Relaxed surfaces of CdPbO4H2 (Amm2)

Miller indices refer to the conventional cell with roughly a = 4.3 Å, b = 3.4 Å, c = 13.4 Å. A slab's termination, or an adsorbate's site, needn't be the most stable one. Unless it was free, the lattice is the bulk crystal's, which may come from another functional.

A (013) slab (4 Cd, 8 H, 16 O and 4 Pb atoms), relaxed in r2SCAN with the first 16 atoms held:
32
Lattice="4.2756 0 0 0 8.2667 0 0 0 23.3316" pbc="T T F"
O 2.138 6.891 9.877
O 0 4.393 10.076
Cd 0 2.059 10.402
Pb 2.138 4.756 10.357
H 0.829 7.556 10.392
H 3.447 7.556 10.392
O 2.138 2.557 10.787
O 0 8.027 10.756
O 2.138 4.828 12.544
O 0 2.33 12.743
Pb 2.138 2.693 13.024
H 0.829 5.493 13.059
H 3.447 5.493 13.059
Cd 0 8.263 13.07
O 0 5.964 13.423
O 2.138 0.494 13.454
O 2.074 0.518 7.188
O 0.017 6.331 7.258
H 2.903 0.975 7.516
Cd 0.004 4.094 7.732
Pb 2.149 6.783 7.704
H 0.669 1.482 7.77
O 4.16 1.956 8.116
O 2.142 4.648 8.077
O 2.138 2.693 15.266
O 0 0.287 15.482
Pb 2.138 0.595 15.609
Cd 0 6.252 15.841
H 0.792 3.552 15.853
H 3.483 3.552 15.853
O 0 4.053 16.186
O 2.138 6.863 16.222

A (100) slab (6 Cd, 12 H, 24 O and 6 Pb atoms), relaxed in r2SCAN:
48
Lattice="3.3718 0 0 0 13.0778 0 0 0 27.2468" pbc="T T F"
O 1.686 5.751 7.053
O 1.686 3.003 7.227
Pb 0 4.396 7.341
H 1.686 2.132 8.353
H 0 8.766 8.709
O 1.686 1.472 9.185
Cd 1.686 6.635 9.292
Cd 0 12.926 9.298
O 0 4.973 9.379
O 0 8.118 9.422
O 1.686 11.495 9.384
H 1.686 2.043 10.011
H 0 9.018 10.673
O 1.686 3.015 11.408
Pb 0 4.42 11.477
O 1.686 5.886 11.486
O 0 9.614 11.513
Pb 1.686 11.132 11.463
O 0 12.564 11.531
H 1.686 2.195 12.686
H 0 8.763 12.907
O 1.686 1.62 13.545
O 0 4.858 13.648
Cd 1.686 6.557 13.575
O 1.686 11.397 13.599
Cd 0 0.018 13.672
O 0 8.159 13.702
H 1.686 2.224 14.34
H 0 8.733 14.561
O 1.686 3.075 15.733
O 1.686 6.025 15.716
Pb 0 4.593 15.784
O 0 9.554 15.839
Pb 1.686 10.959 15.77
O 0 12.425 15.761
H 1.686 2.479 16.574
H 0 8.582 17.236
O 1.686 1.579 17.825
O 0 4.956 17.863
Cd 1.686 6.387 17.949
O 1.686 11.512 17.868
Cd 0 0.096 17.955
O 0 8.011 18.062
H 1.686 2.227 18.538
H 0 8.671 18.893
Pb 1.686 10.935 19.906
O 0 9.542 20.02
O 0 12.29 20.194

A (102) slab (6 Cd, 12 H, 24 O and 6 Pb atoms), relaxed in r2SCAN with the first 18 atoms held:
48
Lattice="6.7436 0 0 -1.6859 7.8127 0 0 0 25.1556" pbc="T T F"
H 1.686 1.39 10.789
H 5.058 1.39 10.789
O 1.686 6.12 11.24
O 5.058 6.12 11.24
O 1.686 1.345 11.808
O 5.058 1.345 11.808
Pb 0 4.885 12.048
Pb 3.372 4.885 12.048
H 1.686 2.297 12.176
H 5.058 2.297 12.176
Cd 0 0.004 12.685
Cd 3.372 0.004 12.685
O 1.686 3.717 12.811
O 5.058 3.717 12.811
O 0 6.439 13.586
O 3.372 6.439 13.586
H 1.686 3.73 14.367
H 5.058 3.73 14.367
H -0.016 6.898 7.191
O 1.689 3.538 7.584
O 5.052 3.579 7.568
O 3.366 6.582 8.12
O -0.005 6.827 8.151
Pb -0.013 2.614 8.538
Pb 3.386 2.58 8.54
H 3.367 7.482 8.497
H -0.011 7.8 8.557
Cd 1.742 5.49 9.053
Cd 4.995 5.492 9.051
O 1.678 1.293 9.166
O 5.073 1.355 9.206
O 0.005 4.202 9.936
O 3.362 4.051 10.037
O 3.367 0.809 14.684
O 0.001 0.642 14.762
O 1.678 3.735 15.396
O 5.066 3.695 15.394
Pb 0.068 7.377 15.592
Pb 3.303 7.392 15.594
H 5.07 4.624 15.745
H 1.68 4.722 15.696
Cd 0.016 2.296 16.289
Cd 3.354 2.341 16.316
O 1.691 6.139 16.262
O 5.056 6.114 16.46
O 1.687 1.114 17.047
O 5.054 1.146 17.034
H 5.06 6.203 17.423

A (101) slab (6 Cd, 12 H, 24 O and 6 Pb atoms), relaxed in r2SCAN with the first 18 atoms held:
48
Lattice="3.3718 0 0 0 13.759 0 0 0 26.1655" pbc="T T F"
O 1.686 3.557 10.828
O 0 9.072 11.274
Cd 1.686 7.549 11.772
H 0 9.895 11.877
O 0 0.071 11.967
H 1.686 3.165 12.333
O 0 5.984 12.283
Pb 1.686 12.427 12.426
O 0 11.101 12.86
O 1.686 2.856 13.306
Cd 0 1.333 13.804
H 1.686 3.68 13.909
O 1.686 7.615 13.999
O 1.686 13.528 14.315
H 0 10.708 14.365
Pb 0 6.212 14.458
O 1.686 4.886 14.892
O 0 10.4 15.338
O 0 7.181 6.935
H 0 8.022 7.42
Cd 1.686 5.975 7.605
O 0 12.28 7.833
O 0 4.607 8.247
H 1.686 1.892 8.437
Pb 1.686 11.062 8.489
O 0 9.688 8.78
O 1.686 1.486 9.311
Cd 0 0.046 9.638
O 1.686 6.349 9.931
H 1.686 2.731 10.211
Pb 0 5.003 10.304
H 0 9.346 10.286
O 1.686 12.224 10.278
Cd 1.686 8.858 15.879
H 0 11.198 15.924
O 0 1.556 15.967
O 0 7.348 16.326
Pb 1.686 0.242 16.434
H 1.686 4.444 16.554
O 0 12.495 16.944
O 1.686 4.17 17.525
H 0 12.287 17.889
Cd 0 2.616 17.969
H 1.686 5.056 18.125
O 1.686 8.885 18.233
O 1.686 1.201 18.3
Pb 0 7.489 18.456
O 1.686 6.194 18.97
